Relaxed structures from a DFT study of a regular Al-O bond near the interface of amorphous Al2O3 on amorphous In3GaZn2O8

They can include metastable forms and reference structures, such as a clean host or a free molecule. Learned potentials proposed many of the starting structures, and made any amorphous part.

A reaction's end (Al52Ga10H2In30O158Zn20), relaxed in r2SCAN:
272
Lattice="11 0 0 0 11 0 0 0 26.1985" pbc="T T T"
O 7.524 9.487 0.246
O 0.301 10.079 0.212
In 8.215 3.524 0.425
O 5.526 7.191 0.638
In 2.552 3.759 0.665
Zn 6.907 0.246 0.803
Zn 3.567 0.347 0.766
O 9.219 5.18 1.027
Ga 5.728 5.303 1.059
In 3.44 7.466 1.095
O 1.284 7.743 1.144
In 9.373 9.094 1.093
O 5.972 3.193 1.159
O 3.853 5.229 1.43
In 0.087 6.024 1.432
Zn 0.039 2.408 1.636
O 9.169 2.233 1.721
O 3.263 9.682 1.736
O 3.296 2.031 1.921
Zn 1.325 9.712 1.958
O 1.034 3.973 2.267
O 5.861 0.109 2.44
O 9.461 7.481 2.427
O 0.867 0.785 2.576
O 8.871 10.493 2.608
Zn 8.471 5.71 2.75
In 5.345 2.119 2.812
O 6.529 5.646 2.77
O 3.912 7.276 3.156
Zn 4.157 5.202 3.437
Ga 10.345 0.071 3.539
Ga 2.356 1.518 3.483
Zn 8.885 2.705 3.559
O 0.593 6.5 3.62
In 4.298 9.442 3.565
O 0.274 9.427 3.66
O 7.17 1.952 3.962
O 9.461 4.485 4.034
Ga 10.22 7.723 4.145
O 4.738 3.531 4.223
O 6.172 8.908 4.205
In 7.292 10.682 4.176
O 3.568 0.353 4.291
In 0.679 4.426 4.324
Zn 2.327 7.118 4.325
O 10.042 1.475 4.634
In 6.471 6.885 4.614
O 2.687 5.282 4.842
O 1.795 2.567 4.889
O 8.583 7.12 5.045
O 2.988 8.706 5.258
Zn 1.221 9.478 5.402
O 8.869 10.132 5.625
In 6.35 2.859 5.66
O 6.899 4.974 5.702
O 10.896 8.072 5.922
O 6.387 0.455 6.016
Zn 4.357 0.456 6.062
In 9.005 4.948 6.099
In 3.186 3.87 6.201
O 0.155 4.828 6.312
O 5.211 6.915 6.304
In 9.196 1.006 6.53
Zn 1.216 1.576 6.53
O 4.547 2.337 6.611
O 8.154 2.921 6.797
In 8.937 8.381 6.909
O 1.177 10.645 6.893
Zn 0.435 6.541 7.088
In 3.93 8.227 7.164
Zn 5.925 5.458 7.347
O 10.641 2.057 7.471
O 4.343 10.273 7.643
O 2.177 2.809 7.75
O 9.405 6.378 7.686
O 1.845 7.713 7.888
O 7.213 8.709 8.046
In 6.494 10.732 8.038
O 4.233 4.686 8.081
Ga 0.963 9.418 8.226
O 8.432 0.523 8.467
In 4.061 2.505 8.699
O 10.229 9.05 8.793
O 6.019 1.682 8.92
In 7.85 2.765 8.914
O 6.896 4.805 8.95
In 0.418 2.973 9.107
Zn 8.702 5.587 9.311
O 4.418 7.998 9.292
O 9.523 3.851 9.814
Zn 2.311 7.439 9.847
O 1.858 9.602 9.838
In 3.987 10.073 9.887
O 3.303 1.055 10.031
In 6.62 8.151 9.986
In 4.886 5.167 10.07
O 6.107 10.202 10.232
In 9.261 0.106 10.323
O 10.91 1.292 10.352
Ga 10.215 8.013 10.379
O 1.831 3.609 10.458
O 8.554 7.171 10.487
Zn 1.517 0.36 10.664
O 4.696 3.208 10.687
O 0.579 6.849 10.662
Zn 6.023 1.613 10.94
O 8.008 1.745 10.953
O 3.24 6.223 11.074
O 6.065 6.459 11.199
Ga 3.102 2.586 11.56
O 9.901 9.493 11.553
In 1.478 5.157 11.861
In 9.317 3.042 11.99
O 3.675 9.466 12.023
Zn 7.905 6.356 12.231
O 2.127 1.166 12.324
In 4.503 7.443 12.284
O 5.216 1.232 12.657
O 7.985 4.527 12.749
O 6.209 8.592 12.685
O 3.004 3.917 12.822
O 10.825 4.213 12.767
Zn 5.415 10.34 12.797
O 10.027 1.365 13.235
Ga 9.893 8.963 13.348
Ga 0.844 1.389 13.57
O 8.647 7.603 13.554
In 2.349 9.363 13.63
O 0.529 8.248 13.8
H 2.384 6.303 14.012
O 3.376 7.444 13.989
O 1.529 5.729 14.052
Ga 5.868 1.947 14.206
O 7.678 2.282 14.377
O 5.687 3.812 14.357
Al 7.512 4.106 14.4
Zn 3.822 4.274 14.428
H 10.33 5.879 14.538
O 1.227 10.866 14.543
Al 0.036 4.292 14.559
In 7.092 8.563 14.599
O 0.955 2.769 14.729
O 6.275 10.506 14.659
O 9.376 9.951 14.843
Al 0.535 6.981 15.065
In 9.18 1.084 15.198
O 9.297 4.109 15.383
O 7.311 5.681 15.388
O 3.048 9.385 15.671
O 4.007 5.778 15.889
Al 3.595 7.647 15.868
O 5.575 7.687 15.921
O 5.227 1.563 15.962
Al 9.024 5.913 15.978
O 10.111 7.349 16.149
O 1.863 6.957 16.24
Al 1.792 10.518 16.23
Al 6.128 0.062 16.307
O 3.02 3.526 16.278
Al 5.742 5.868 16.359
Al 9.674 9.054 16.402
Al 1.245 2.641 16.506
O 0.628 4.456 16.474
Al 2.345 5.226 16.609
O 7.953 8.652 16.639
O 7.81 0.437 16.785
O 2.088 1.131 16.832
O 10.41 2.022 16.785
O 0.239 9.808 16.94
Al 4.54 2.878 16.962
Al 9.595 3.554 17.241
O 5.688 4.221 17.237
O 5.432 9.862 17.396
Al 6.462 8.299 17.493
O 8.859 5.208 17.631
O 7.943 2.917 17.824
O 3.808 7.761 17.86
O 6.567 6.448 17.96
Al 7.2 4.519 18.129
O 2.555 10.269 18.209
Al 7.849 1.258 18.338
O 2.402 5.311 18.382
Al 4.036 9.414 18.351
O 4.169 2.073 18.464
O 1.403 2.68 18.622
Al 2.512 1.16 18.665
Al 0.793 9.677 18.65
Al 2.61 6.976 18.899
O 10.206 3.569 19.056
O 6.408 0.642 19.163
Al 1.083 4.405 19.216
O 1.262 8.054 19.15
O 6.739 8.586 19.257
O 10.096 9.174 19.258
O 9.266 0.948 19.357
Al 10.835 1.903 19.39
O 0.768 0.298 19.481
O 0.029 5.809 19.48
Al 7.149 6.863 19.69
Al 9.381 5.097 19.847
O 7.431 4.797 19.879
Al 10.601 7.509 19.889
Al 5.02 1.607 19.975
O 8.872 6.871 19.984
O 4.456 9.414 20.142
Al 6.307 10.048 20.286
Al 9.401 10.421 20.253
O 3.268 0.955 20.397
O 3.357 6.804 20.501
O 1.831 4.321 20.907
O 5.865 6.45 20.873
O 5.857 2.889 20.977
O 7.9 10.267 21.067
O 0.413 1.99 21.161
Al 6.085 4.694 21.32
Al 4.748 7.822 21.267
Al 0.909 0.274 21.401
O 5.492 0.427 21.379
O 2.011 9.88 21.521
Al 3.724 10.553 21.465
O 9.769 4.687 21.562
Al 2.896 5.554 21.646
O 0.058 7.517 21.614
O 10.364 10.493 21.703
O 6.085 8.844 21.967
Al 1.308 3.12 22.098
O 4.308 4.634 22.221
Al 6.455 1.724 22.311
Al 1.621 8.211 22.37
Al 0.011 5.815 22.471
O 3.54 8.271 22.571
O 8.12 2.334 22.685
Al 7.478 9.62 22.652
O 7.122 4.896 22.831
O 1.784 6.339 22.764
O 2.709 2.469 23.019
Al 8.777 4.158 22.951
O 0.538 4.076 23.313
O 3.909 10.941 23.285
O 0.955 0.506 23.386
O 8.917 8.95 23.448
Al 10.389 10.058 23.395
Al 4.093 3.451 23.526
O 6.945 0.119 23.551
O 5.532 2.429 23.693
O 9.714 5.927 23.714
O 0.686 8.875 23.849
Al 2.587 0.899 23.869
O 4.923 6.445 24.122
Al 6.483 5.785 24.245
Al 4.066 7.921 24.204
Al 8.519 1.576 24.262
Al 5.34 10.818 24.341
Al 9.167 7.423 24.393
O 9.783 0.358 24.555
O 9.287 3.394 24.599
O 7.476 7.154 24.829
O 5.306 9.116 24.817
Al 0.025 3.856 24.967
O 3.962 3.408 25.312
O 2.74 8.058 25.338
Al 0.472 0.617 25.365
O 2.291 0.617 25.543
O 7.416 1.802 25.65
Al 5.639 2.597 25.599
O 6.55 4.637 25.594
Al 0.947 8.431 25.613
O 5.135 0.777 25.827
O 10.196 7.785 25.774
Al 6.477 8.239 25.829
O 0.401 2.338 25.864
O 0.983 4.958 25.964

A reaction's end (Al52Ga10H2In30O158Zn20), relaxed in HSE06:
272
Lattice="11 0 0 0 11 0 0 0 26.1985" pbc="T T T"
O 7.536 9.466 0.244
O 0.329 10.06 0.203
In 8.242 3.521 0.396
O 5.529 7.181 0.607
In 2.581 3.752 0.656
Zn 6.927 0.226 0.801
Zn 3.597 0.34 0.769
O 9.243 5.166 1.023
Ga 5.74 5.3 1.044
O 5.993 3.193 1.137
In 3.463 7.464 1.093
O 1.311 7.709 1.134
In 9.381 9.09 1.08
O 3.87 5.221 1.413
In 0.101 6.008 1.416
Zn 0.058 2.412 1.613
O 9.186 2.257 1.708
O 3.27 9.672 1.741
O 3.301 2.036 1.914
Zn 1.333 9.712 1.948
O 1.052 3.972 2.27
O 5.86 0.129 2.428
O 9.465 7.485 2.399
O 0.868 0.792 2.57
O 8.86 10.499 2.575
O 6.531 5.669 2.749
Zn 8.47 5.723 2.724
In 5.361 2.127 2.774
O 3.917 7.264 3.145
Zn 4.132 5.175 3.419
Ga 10.33 0.084 3.5
Ga 2.351 1.539 3.474
Zn 8.88 2.709 3.54
O 0.577 6.498 3.605
O 0.251 9.436 3.628
In 4.265 9.444 3.573
O 7.166 1.961 3.949
O 9.445 4.493 4.023
Ga 10.206 7.728 4.107
O 4.741 3.508 4.176
O 6.139 8.931 4.19
In 7.26 10.7 4.154
O 3.531 0.349 4.281
In 0.656 4.433 4.31
Zn 2.322 7.098 4.293
O 10.042 1.476 4.612
In 6.434 6.905 4.581
O 2.675 5.266 4.834
O 1.775 2.579 4.881
O 8.543 7.139 4.992
O 2.943 8.704 5.216
Zn 1.182 9.484 5.382
In 6.315 2.888 5.615
O 8.821 10.173 5.59
O 6.861 5 5.681
O 10.835 8.097 5.885
Zn 4.325 0.518 6.039
O 6.344 0.495 5.985
In 8.966 4.978 6.057
In 3.117 3.885 6.226
O 0.115 4.861 6.282
O 5.166 6.942 6.261
In 9.16 1.046 6.483
Zn 1.161 1.595 6.52
O 4.522 2.4 6.609
O 8.115 2.947 6.75
In 8.88 8.406 6.827
O 1.151 10.661 6.86
Zn 0.375 6.578 7.063
In 3.893 8.267 7.106
Zn 5.855 5.472 7.309
O 10.597 2.046 7.49
O 9.345 6.415 7.635
O 4.311 10.298 7.597
O 2.13 2.816 7.749
O 1.795 7.772 7.833
O 7.168 8.746 7.948
In 6.441 10.764 7.991
O 4.171 4.712 8.083
Ga 0.935 9.468 8.213
O 8.366 0.55 8.392
In 4.009 2.534 8.701
O 10.186 9.14 8.784
O 5.962 1.713 8.921
In 7.789 2.77 8.851
O 6.823 4.82 8.918
In 0.37 2.992 9.115
Zn 8.633 5.594 9.25
O 4.364 8.028 9.207
O 9.438 3.839 9.723
Zn 2.295 7.495 9.778
In 6.55 8.148 9.844
O 1.837 9.648 9.816
In 3.961 10.1 9.848
O 3.29 1.066 10
In 4.828 5.197 10.05
In 9.276 0.069 10.176
O 6.068 10.17 10.163
O 10.886 1.288 10.328
Ga 10.156 8.038 10.327
O 1.822 3.74 10.38
O 8.482 7.215 10.386
O 0.552 6.896 10.547
Zn 1.532 0.42 10.671
O 4.619 3.254 10.711
Zn 5.963 1.644 10.926
O 7.974 1.665 10.881
O 3.208 6.302 11.042
O 5.986 6.534 11.127
O 9.845 9.503 11.511
Ga 2.987 2.768 11.56
In 1.434 5.3 11.824
In 9.201 2.955 11.895
O 3.683 9.536 12.008
H 9.968 5.825 12.119
Zn 7.788 6.439 12.153
O 2.093 1.319 12.316
In 4.442 7.49 12.284
O 10.892 3.903 12.431
H 10.008 6.439 12.536
O 7.916 4.542 12.595
O 5.331 1.23 12.691
O 6.16 8.559 12.745
O 2.903 4.101 12.835
Zn 5.468 10.344 12.806
O 10.01 1.394 13.316
Ga 9.881 9.002 13.31
O 8.61 7.656 13.515
Ga 0.832 1.447 13.603
O 0.58 8.376 13.728
In 2.426 9.441 13.658
O 0.896 5.659 13.993
O 3.372 7.523 14.006
Ga 5.893 2.031 14.221
Al 10.971 4.202 14.152
O 5.665 3.875 14.255
Al 7.5 4.211 14.277
Zn 3.832 4.462 14.381
O 7.7 2.415 14.461
In 7.07 8.543 14.616
O 1.329 10.953 14.571
O 6.329 10.493 14.693
O 0.937 2.872 14.76
O 9.417 9.957 14.841
Al 0.73 7.079 14.935
O 9.441 4.506 14.989
In 9.134 1.09 15.225
O 7.263 5.686 15.361
O 3.039 9.374 15.726
O 10.179 7.251 15.839
O 5.237 1.583 15.948
O 4.032 5.767 15.91
Al 8.959 5.952 15.935
Al 3.611 7.626 15.855
O 5.6 7.678 15.958
O 1.894 6.871 16.213
Al 6.135 0.079 16.32
O 2.997 3.529 16.3
Al 9.75 8.959 16.302
Al 1.805 10.524 16.271
Al 5.752 5.853 16.399
Al 1.212 2.643 16.521
O 8.059 8.493 16.629
O 10.37 2.073 16.697
Al 2.361 5.193 16.706
O 7.816 0.422 16.802
O 2.036 1.14 16.893
O 0.272 9.714 16.942
Al 4.528 2.877 16.972
O 0.633 4.318 17.05
O 5.721 4.189 17.238
Al 9.768 3.583 17.417
O 5.481 9.849 17.403
O 8.882 5.162 17.519
Al 6.524 8.278 17.499
O 8.03 2.901 17.849
O 3.825 7.755 17.867
O 6.613 6.415 17.967
Al 7.255 4.475 18.114
O 2.573 10.265 18.226
Al 4.065 9.407 18.343
Al 7.901 1.245 18.357
O 4.187 2.043 18.466
O 2.524 5.316 18.458
Al 2.526 1.141 18.72
Al 0.816 9.633 18.679
O 1.412 2.587 18.812
Al 2.682 6.974 18.957
Al 1.081 4.387 19.088
O 6.449 0.628 19.168
O 10.188 3.512 19.201
O 1.305 8.015 19.172
O 6.79 8.555 19.253
O 10.136 9.113 19.285
O 9.314 0.906 19.372
Al 10.873 1.868 19.548
O 0.016 5.774 19.455
O 0.767 0.222 19.567
Al 7.188 6.827 19.697
O 7.479 4.774 19.871
Al 10.64 7.46 19.916
Al 5.055 1.572 19.976
Al 9.412 5.065 19.964
O 8.9 6.833 20.035
O 4.501 9.39 20.137
Al 6.349 10.021 20.286
Al 9.46 10.378 20.266
O 3.327 0.908 20.408
O 3.407 6.803 20.553
O 1.812 4.337 20.909
O 5.905 6.42 20.878
O 5.889 2.867 20.973
O 7.945 10.236 21.059
O 0.424 1.922 21.283
Al 6.109 4.667 21.328
Al 4.798 7.799 21.293
O 5.544 0.401 21.385
Al 0.929 0.208 21.471
Al 3.766 10.509 21.479
O 9.81 4.658 21.639
Al 2.915 5.523 21.65
O 0.121 7.45 21.629
O 2.051 9.845 21.554
O 10.383 10.431 21.744
O 6.133 8.826 21.959
Al 1.346 3.121 22.094
O 4.331 4.598 22.218
Al 6.484 1.71 22.304
Al 1.669 8.174 22.392
Al 0.08 5.777 22.526
O 3.592 8.289 22.582
Al 7.521 9.604 22.646
O 8.141 2.316 22.696
O 7.151 4.874 22.836
O 1.854 6.325 22.807
O 2.731 2.434 23.017
Al 8.794 4.124 22.988
O 0.608 4.066 23.337
O 3.951 10.935 23.288
O 0.99 0.431 23.435
Al 10.409 10.006 23.433
Al 4.116 3.414 23.519
O 8.935 8.916 23.463
O 6.999 0.103 23.557
O 5.556 2.397 23.689
O 9.774 5.904 23.761
Al 2.621 0.873 23.879
O 0.704 8.818 23.86
O 4.964 6.452 24.088
Al 6.508 5.776 24.239
Al 4.099 7.918 24.21
Al 8.522 1.522 24.257
Al 5.382 10.816 24.334
Al 9.2 7.396 24.41
O 9.802 0.328 24.562
O 9.32 3.369 24.604
O 7.507 7.131 24.833
O 5.343 9.113 24.805
Al 0.055 3.83 24.969
O 3.989 3.39 25.302
O 2.776 8.054 25.346
Al 0.507 0.593 25.352
O 2.325 0.611 25.552
O 7.438 1.794 25.645
Al 5.663 2.58 25.591
O 6.575 4.636 25.59
Al 0.975 8.409 25.62
O 5.167 0.762 25.824
O 10.214 7.784 25.788
Al 6.5 8.222 25.813
O 0.425 2.31 25.852
O 1.006 4.921 25.978

A reaction's end (Al52Ga10H2In30O158Zn20), relaxed in HSE06:
272
Lattice="11 0 0 0 11 0 0 0 26.1985" pbc="T T T"
O 7.527 9.477 0.241
O 0.302 10.071 0.205
In 8.221 3.522 0.421
O 5.519 7.213 0.624
In 2.584 3.761 0.675
Zn 6.903 0.231 0.792
Zn 3.57 0.344 0.759
O 9.246 5.156 1.039
O 5.996 3.184 1.14
Ga 5.743 5.335 1.053
In 3.441 7.476 1.085
O 1.285 7.719 1.12
In 9.364 9.075 1.089
O 3.876 5.229 1.424
In 0.103 6.002 1.424
Zn 0.053 2.398 1.618
O 9.179 2.246 1.717
O 3.263 9.677 1.741
O 3.309 2.024 1.925
Zn 1.324 9.705 1.948
O 1.055 3.96 2.266
O 5.873 0.121 2.439
O 9.483 7.472 2.412
O 0.874 0.783 2.584
O 8.878 10.467 2.614
In 5.378 2.12 2.788
O 6.54 5.676 2.762
Zn 8.487 5.702 2.752
O 3.897 7.273 3.136
Zn 4.164 5.178 3.432
Ga 10.351 0.059 3.529
Ga 2.37 1.509 3.486
Zn 8.899 2.675 3.563
O 0.598 6.479 3.607
In 4.279 9.422 3.572
O 0.282 9.419 3.655
O 7.177 1.935 3.973
O 9.466 4.463 4.039
Ga 10.232 7.712 4.127
O 4.769 3.505 4.193
O 6.157 8.913 4.195
In 7.288 10.676 4.184
O 3.545 0.318 4.305
In 0.685 4.416 4.313
Zn 2.337 7.085 4.32
O 10.038 1.438 4.645
In 6.487 6.898 4.618
O 2.704 5.248 4.845
O 1.799 2.558 4.889
O 8.584 7.124 5.019
O 2.982 8.675 5.259
Zn 1.223 9.463 5.405
In 6.347 2.862 5.643
O 6.907 4.969 5.697
O 8.842 10.136 5.651
O 10.886 8.061 5.904
O 6.392 0.455 6.029
Zn 4.375 0.459 6.059
In 9.008 4.923 6.087
In 3.154 3.856 6.229
O 0.157 4.832 6.285
O 5.222 6.92 6.293
In 9.183 1.002 6.543
Zn 1.196 1.568 6.533
O 4.55 2.352 6.607
O 8.132 2.91 6.803
In 8.94 8.368 6.889
O 1.161 10.632 6.894
Zn 0.416 6.54 7.079
In 3.931 8.219 7.151
Zn 5.915 5.444 7.333
O 10.622 2.084 7.452
O 4.361 10.254 7.632
O 9.382 6.354 7.66
O 2.175 2.785 7.768
O 1.841 7.706 7.876
O 7.224 8.708 8.015
In 6.504 10.726 8.041
O 4.223 4.676 8.079
Ga 0.959 9.407 8.224
O 8.429 0.528 8.494
In 4.067 2.484 8.694
O 10.236 9.004 8.771
O 6.018 1.674 8.947
In 7.834 2.764 8.915
O 6.876 4.798 8.951
In 0.393 2.939 9.116
Zn 8.691 5.572 9.298
O 4.42 7.98 9.256
O 9.504 3.829 9.819
Zn 2.273 7.447 9.841
O 1.874 9.586 9.823
In 6.599 8.114 9.911
In 3.998 10.054 9.868
O 3.328 1.031 10.015
In 4.85 5.181 10.057
O 6.104 10.141 10.212
O 10.935 1.227 10.295
In 9.241 0.138 10.361
Ga 10.18 8.018 10.374
O 1.772 3.638 10.462
O 8.528 7.161 10.473
Zn 1.557 0.347 10.664
O 4.649 3.226 10.674
O 0.546 6.863 10.681
Zn 6.001 1.654 10.962
O 8.003 1.768 10.976
O 3.215 6.24 11.061
O 6.025 6.481 11.173
Ga 3.05 2.652 11.549
O 9.857 9.495 11.551
In 1.438 5.188 11.863
In 9.279 3.075 12.028
O 3.646 9.466 12.03
Zn 7.859 6.39 12.237
O 2.115 1.226 12.305
In 4.471 7.449 12.277
O 5.256 1.22 12.68
O 2.994 3.98 12.809
O 10.805 4.223 12.781
O 7.959 4.555 12.775
O 6.151 8.564 12.758
Zn 5.395 10.327 12.818
O 10.034 1.391 13.243
Ga 9.872 8.971 13.353
Ga 0.85 1.403 13.574
O 8.615 7.634 13.563
In 2.344 9.334 13.651
O 0.509 8.263 13.815
O 1.496 5.749 14.046
H 2.359 6.294 14.024
O 3.368 7.434 13.996
Ga 5.89 1.925 14.235
O 7.692 2.296 14.39
O 5.682 3.789 14.381
Al 7.496 4.114 14.421
Zn 3.822 4.262 14.429
H 10.312 5.889 14.545
O 1.267 10.88 14.531
Al 0.034 4.299 14.571
In 7.066 8.57 14.626
O 0.963 2.782 14.733
O 6.286 10.524 14.684
O 9.391 9.975 14.848
Al 0.521 6.989 15.075
In 9.184 1.097 15.204
O 9.298 4.123 15.4
O 7.304 5.674 15.417
O 3.04 9.374 15.68
O 4.004 5.777 15.902
Al 3.586 7.637 15.876
O 5.571 7.681 15.943
O 5.242 1.563 15.988
Al 9.021 5.913 15.992
O 1.856 6.948 16.241
O 10.097 7.357 16.155
Al 1.794 10.523 16.23
Al 6.145 0.065 16.336
O 3.025 3.527 16.282
Al 5.734 5.868 16.383
Al 9.67 9.065 16.397
Al 1.243 2.646 16.51
O 0.631 4.457 16.481
Al 2.344 5.224 16.618
O 7.947 8.67 16.64
O 7.825 0.452 16.797
O 2.083 1.134 16.837
O 10.409 2.032 16.775
O 0.24 9.811 16.938
Al 4.544 2.882 16.972
Al 9.604 3.561 17.248
O 5.688 4.225 17.258
O 5.436 9.859 17.407
Al 6.464 8.297 17.503
O 8.868 5.213 17.648
O 7.953 2.93 17.835
O 3.798 7.76 17.864
O 6.574 6.448 17.971
Al 7.208 4.527 18.136
O 2.556 10.274 18.205
Al 7.859 1.271 18.346
Al 4.031 9.412 18.348
O 2.397 5.313 18.388
O 4.167 2.077 18.471
O 1.405 2.681 18.625
Al 0.795 9.681 18.647
Al 2.514 1.163 18.667
Al 2.604 6.977 18.904
O 10.221 3.575 19.061
O 6.414 0.652 19.159
Al 1.081 4.406 19.222
O 1.262 8.059 19.152
O 6.734 8.579 19.263
O 10.102 9.179 19.258
O 9.278 0.958 19.358
Al 10.847 1.908 19.397
O 0.772 0.299 19.482
O 0.034 5.815 19.491
Al 7.153 6.859 19.7
Al 9.386 5.106 19.845
O 7.433 4.807 19.886
Al 10.604 7.515 19.892
Al 5.025 1.608 19.977
O 8.877 6.875 19.983
O 4.455 9.417 20.136
Al 9.413 10.43 20.248
Al 6.307 10.049 20.282
O 3.273 0.954 20.394
O 3.364 6.803 20.498
O 1.837 4.324 20.91
O 5.87 6.45 20.884
O 5.86 2.892 20.983
O 7.907 10.27 21.049
O 0.43 1.991 21.161
Al 6.09 4.695 21.331
Al 4.752 7.827 21.259
Al 0.918 0.274 21.401
O 5.497 0.431 21.37
O 2.018 9.882 21.523
Al 3.729 10.555 21.457
O 9.772 4.691 21.559
Al 2.901 5.557 21.647
O 0.062 7.522 21.614
O 10.369 10.5 21.698
O 6.086 8.857 21.949
Al 1.315 3.126 22.1
O 4.309 4.636 22.231
Al 6.464 1.726 22.313
Al 1.624 8.213 22.367
Al 0.013 5.819 22.461
O 3.544 8.267 22.564
Al 7.48 9.631 22.634
O 8.124 2.346 22.688
O 7.125 4.898 22.841
O 1.782 6.343 22.755
O 2.71 2.477 23.029
Al 8.787 4.178 22.956
O 0.537 4.079 23.309
O 3.913 10.949 23.271
O 0.962 0.507 23.379
O 8.914 8.956 23.428
Al 10.388 10.055 23.385
O 6.944 0.123 23.53
Al 4.102 3.448 23.531
O 5.535 2.423 23.694
O 9.709 5.935 23.697
O 0.686 8.877 23.843
Al 2.591 0.9 23.861
O 4.932 6.457 24.125
Al 6.488 5.795 24.248
Al 4.068 7.927 24.199
Al 8.541 1.598 24.258
Al 5.345 10.827 24.319
Al 9.169 7.433 24.375
O 9.788 0.359 24.537
O 9.3 3.401 24.597
O 7.48 7.169 24.813
O 5.309 9.126 24.798
Al 0.044 3.833 24.964
Al 0.48 0.6 25.346
O 3.978 3.401 25.316
O 2.744 8.064 25.333
O 2.296 0.603 25.53
O 7.428 1.807 25.634
Al 5.648 2.579 25.596
O 6.574 4.674 25.615
Al 0.944 8.431 25.605
O 5.147 0.766 25.818
O 0.398 2.312 25.848
O 10.19 7.798 25.756
Al 6.474 8.246 25.808
O 1.003 4.919 25.971
